Relaxed crystal structures

Sc2Rh5GeB2 (P4/mbm), relaxed in r2SCAN:
{"group": "P4/mbm", "cell": {"a": 9.141, "c": 3.144}, "sites": [["Sc", "4g", 0.1742, 0.6742, 0], ["Rh", "2c", 0, 0.5, 0.5], ["Rh", "8j", 0.0717, 0.2152, 0.5], ["Ge", "2a", 0, 0, 0], ["B", "4g", 0.376, 0.876, 0]]}

ScRh3B2 (P6/mmm), relaxed in r2SCAN:
{"group": "P6/mmm", "cell": {"a": 5.349, "c": 3.038}, "sites": [["Sc", "1a", 0, 0, 0], ["Rh", "3g", 0.5, 0, 0.5], ["B", "2c", "1/3", "2/3", 0]]}

ScRh3B2 (P-62m), no spin, relaxed in r2SCAN:
{"group": "P-62m", "cell": {"a": 5.351, "c": 3.034}, "sites": [["Sc", "1a", 0, 0, 0], ["Rh", "3g", 0.4869, 0, 0.5], ["B", "2c", "1/3", "2/3", 0]]}

ScRh3B2 (P-62m), relaxed in r2SCAN:
{"group": "P-62m", "cell": {"a": 5.351, "c": 3.034}, "sites": [["Sc", "1a", 0, 0, 0], ["Rh", "3g", 0.4869, 0, 0.5], ["B", "2c", "1/3", "2/3", 0]]}

ScRh3B2 (P-62m), relaxed in PBEsol:
{"group": "P-62m", "cell": {"a": 5.316, "c": 3.03}, "sites": [["Sc", "1a", 0, 0, 0], ["Rh", "3g", 0.4879, 0, 0.5], ["B", "2c", "1/3", "2/3", 0]]}

ScRh3Ge2 (P6/mmm), relaxed in r2SCAN:
{"group": "P6/mmm", "cell": {"a": 5.464, "c": 3.765}, "sites": [["Sc", "1a", 0, 0, 0], ["Rh", "3g", 0.5, 0, 0.5], ["Ge", "2c", "1/3", "2/3", 0]]}

ScRh2Ge2 (I4/mmm), relaxed in r2SCAN:
{"group": "I4/mmm", "cell": {"a": 4.038, "c": 10.16}, "sites": [["Sc", "2a", 0, 0, 0], ["Rh", "4d", 0, 0.5, 0.25], ["Ge", "4e", 0, 0, 0.3808]]}

ScRh3B2 (P6222), no spin, relaxed in r2SCAN:
{"group": "P6_222", "cell": {"a": 5.225, "c": 9.398}, "sites": [["Sc", "3a", 0, 0, 0], ["Rh", "3d", 0.5, 0, 0.5], ["Rh", "6f", 0.5, 0, 0.1963], ["B", "6i", 0.3758, 0.7516, 0]]}

ScRh3B2 (R-3m), relaxed in r2SCAN:
{"group": "R-3m", "cell": {"a": 9.007, "c": 9.42}, "sites": [["Sc", "3a", 0, 0, 0], ["Sc", "6c", 0, 0, 0.3271], ["Rh", "9d", 0.5, 0, 0.5], ["Rh", "18h", 0.1657, 0.8343, 0.5356], ["B", "18f", 0.3862, 0, 0]]}

ScRh3B2 (C2/c), relaxed in r2SCAN:
{"group": "C2/c", "cell": {"a": 8.167, "b": 9.206, "c": 12.308, "beta": 139.72}, "sites": [["Sc", "8f", -0.0119, 0.0035, 0.119], ["Rh", "4b", 0, 0.5, 0], ["Rh", "4e", 0, 0.5085, 0.25], ["Rh", "8f", 0.2598, 0.253, 0.1584], ["Rh", "8f", 0.2583, 0.2545, 0.3858], ["B", "8f", 0.0857, 0.3041, 0.9218], ["B", "8f", -0.0008, 0.3444, 0.1324]]}

ScRh3B2 (Cm), relaxed in r2SCAN:
{"group": "Cm", "cell": {"a": 8.08, "b": 9.086, "c": 12.425, "beta": 139.2}, "sites": [["Sc", "2a", 0, 0, 0.125], ["Sc", "2a", 0.0175, 0, 0.3835], ["Sc", "2a", -0.0316, 0, 0.6013], ["Sc", "2a", -0.0025, 0, 0.8647], ["Rh", "2a", 0.4843, 0, 0.2034], ["Rh", "2a", 0.481, 0, 0.5011], ["Rh", "2a", 0.5026, 0, 0.7487], ["Rh", "2a", 0.5212, 0, 0.9867], ["Rh", "4b", 0.2372, 0.2483, 0.1469], ["Rh", "4b", 0.2377, 0.2547, 0.3727], ["Rh", "4b", 0.2466, 0.2556, 0.6147], ["Rh", "4b", 0.2546, 0.2412, 0.8477], ["B", "4b", 0.0846, 0.312, 0.9117], ["B", "4b", 0.4038, 0.1989, 0.0778], ["B", "4b", -0.0016, 0.3727, 0.3672], ["B", "4b", -0.0128, 0.3281, 0.6144]]}

ScRh4Ge2 (P42/mnm), relaxed in r2SCAN:
{"group": "P4_2/mnm", "cell": {"a": 7.579, "c": 3.809}, "sites": [["Sc", "2b", 0, 0, 0.5], ["Rh", "8i", 0.0727, 0.3319, 0], ["Ge", "4g", 0.2298, 0.7702, 0]]}

ScRh5Ge3 (P63/m), relaxed in r2SCAN:
{"group": "P6_3/m", "cell": {"a": 15.746, "c": 3.858}, "sites": [["Sc", "6h", 0.3987, 0.2973, 0.25], ["Rh", "6h", 0.0744, 0.5375, 0.25], ["Rh", "6h", 0.2695, 0.0498, 0.25], ["Rh", "6h", 0.2573, 0.4128, 0.25], ["Rh", "6h", 0.6539, 0.4309, 0.25], ["Rh", "6h", 0.1304, 0.1073, 0.25], ["Ge", "6h", 0.2351, 0.5544, 0.25], ["Ge", "6h", 0.4265, 0.0575, 0.25], ["Ge", "6h", 0.1136, 0.252, 0.25]]}

Sc6Rh30Ge19 (P-6), no spin, relaxed in r2SCAN:
{"group": "P-6", "cell": {"a": 15.961, "c": 3.811}, "sites": [["Sc", "3j", 0.3952, 0.2986, 0], ["Sc", "3k", 0.6063, 0.7039, 0.5], ["Rh", "3j", 0.0753, 0.5366, 0], ["Rh", "3k", 0.9249, 0.4656, 0.5], ["Rh", "3j", 0.274, 0.0445, 0], ["Rh", "3k", 0.7251, 0.9532, 0.5], ["Rh", "3j", 0.2589, 0.4158, 0], ["Rh", "3k", 0.7373, 0.5836, 0.5], ["Rh", "3j", 0.6501, 0.4271, 0], ["Rh", "3k", 0.3477, 0.5719, 0.5], ["Rh", "3j", 0.1598, 0.1303, 0], ["Rh", "3k", 0.8602, 0.8855, 0.5], ["Ge", "3j", 0.2348, 0.5536, 0], ["Ge", "3k", 0.7643, 0.4471, 0.5], ["Ge", "3j", 0.4315, 0.0588, 0], ["Ge", "3k", 0.5691, 0.9397, 0.5], ["Ge", "3j", 0.117, 0.2569, 0], ["Ge", "3k", 0.8803, 0.7404, 0.5], ["Ge", "1a", 0, 0, 0]]}

Sc6Rh30Ge19 (P-6), relaxed in r2SCAN:
{"group": "P-6", "cell": {"a": 15.961, "c": 3.811}, "sites": [["Sc", "3j", 0.3952, 0.2986, 0], ["Sc", "3k", 0.6063, 0.7039, 0.5], ["Rh", "3j", 0.0753, 0.5366, 0], ["Rh", "3k", 0.9249, 0.4656, 0.5], ["Rh", "3j", 0.274, 0.0445, 0], ["Rh", "3k", 0.7251, 0.9532, 0.5], ["Rh", "3j", 0.2589, 0.4158, 0], ["Rh", "3k", 0.7373, 0.5836, 0.5], ["Rh", "3j", 0.6501, 0.4271, 0], ["Rh", "3k", 0.3477, 0.5719, 0.5], ["Rh", "3j", 0.1598, 0.1303, 0], ["Rh", "3k", 0.8602, 0.8855, 0.5], ["Ge", "3j", 0.2348, 0.5536, 0], ["Ge", "3k", 0.7643, 0.4471, 0.5], ["Ge", "3j", 0.4315, 0.0588, 0], ["Ge", "3k", 0.5691, 0.9397, 0.5], ["Ge", "3j", 0.117, 0.2569, 0], ["Ge", "3k", 0.8803, 0.7404, 0.5], ["Ge", "1a", 0, 0, 0]]}

Sc6Rh30Ge19 (P-3), relaxed in r2SCAN:
{"group": "P-3", "cell": {"a": 15.984, "c": 3.809}, "sites": [["Sc", "6g", 0.3931, 0.2968, 0.2498], ["Rh", "6g", 0.0752, 0.5352, 0.2497], ["Rh", "6g", 0.275, 0.0447, 0.2513], ["Rh", "6g", 0.2613, 0.4165, 0.2496], ["Rh", "6g", 0.6508, 0.4271, 0.2499], ["Rh", "6g", 0.1529, 0.1243, 0.2485], ["Ge", "6g", 0.2352, 0.5531, 0.2499], ["Ge", "6g", 0.4319, 0.0599, 0.2504], ["Ge", "6g", 0.1193, 0.259, 0.2501], ["Ge", "1a", 0, 0, 0]]}

Sc6Rh30Ge19 (Pm), relaxed in r2SCAN:
{"group": "Pm", "cell": {"a": 15.914, "b": 3.842, "c": 15.985, "beta": 119.6}, "sites": [["Sc", "1a", 0, 0, 0], ["Sc", "1a", 0.2031, 0, 0.6995], ["Sc", "1a", 0.4969, 0, 0.1984], ["Sc", "1b", 0.2955, 0.5, 0.3968], ["Sc", "1b", 0.6078, 0.5, 0.9078], ["Sc", "1b", 0.8025, 0.5, 0.6061], ["Rh", "1a", 0.0377, 0, 0.4673], ["Rh", "1a", 0.1242, 0, 0.8786], ["Rh", "1a", 0.1356, 0, 0.2559], ["Rh", "1a", 0.2572, 0, 0.0807], ["Rh", "1a", 0.3173, 0, 0.5587], ["Rh", "1a", 0.3271, 0, 0.9475], ["Rh", "1a", 0.4383, 0, 0.7611], ["Rh", "1a", 0.4426, 0, 0.3767], ["Rh", "1a", 0.6237, 0, 0.0668], ["Rh", "1a", 0.6443, 0, 0.4598], ["Rh", "1a", 0.7286, 0, 0.2634], ["Rh", "1a", 0.7427, 0, 0.8857], ["Rh", "1a", 0.8261, 0, 0.7647], ["Rh", "1a", 0.908, 0, 0.301], ["Rh", "1a", 0.9365, 0, 0.1646], ["Rh", "1a", 0.9542, 0, 0.5828], ["Rh", "1b", 0.0549, 0.5, 0.3277], ["Rh", "1b", 0.0585, 0.5, 0.7232], ["Rh", "1b", 0.1714, 0.5, 0.15], ["Rh", "1b", 0.178, 0.5, 0.5304], ["Rh", "1b", 0.3592, 0.5, 0.8324], ["Rh", "1b", 0.375, 0.5, 0.2276], ["Rh", "1b", 0.4726, 0.5, 0.646], ["Rh", "1b", 0.4812, 0.5, 0.0318], ["Rh", "1b", 0.5567, 0.5, 0.5257], ["Rh", "1b", 0.677, 0.5, 0.7301], ["Rh", "1b", 0.6957, 0.5, 0.3648], ["Rh", "1b", 0.7758, 0.5, 0.1553], ["Rh", "1b", 0.8535, 0.5, 0.0258], ["Rh", "1b", 0.9771, 0.5, 0.8455], ["Ge", "1a", 0.1606, 0, 0.4167], ["Ge", "1a", 0.2798, 0, 0.244], ["Ge", "1a", 0.4556, 0, 0.5341], ["Ge", "1a", 0.4686, 0, 0.9241], ["Ge", "1a", 0.5818, 0, 0.7462], ["Ge", "1a", 0.6664, 0, 0.6212], ["Ge", "1a", 0.7631, 0, 0.0465], ["Ge", "1a", 0.7929, 0, 0.4549], ["Ge", "1a", 0.9618, 0, 0.7369], ["Ge", "1b", 0.0254, 0.5, 0.1588], ["Ge", "1b", 0.0429, 0.5, 0.5648], ["Ge", "1b", 0.1397, 0.5, 0.9863], ["Ge", "1b", 0.2193, 0.5, 0.8558], ["Ge", "1b", 0.3328, 0.5, 0.6702], ["Ge", "1b", 0.3478, 0.5, 0.0629], ["Ge", "1b", 0.5391, 0.5, 0.3642], ["Ge", "1b", 0.6296, 0.5, 0.1777], ["Ge", "1b", 0.8391, 0.5, 0.8705], ["Ge", "1b", 0.8485, 0.5, 0.3402]]}
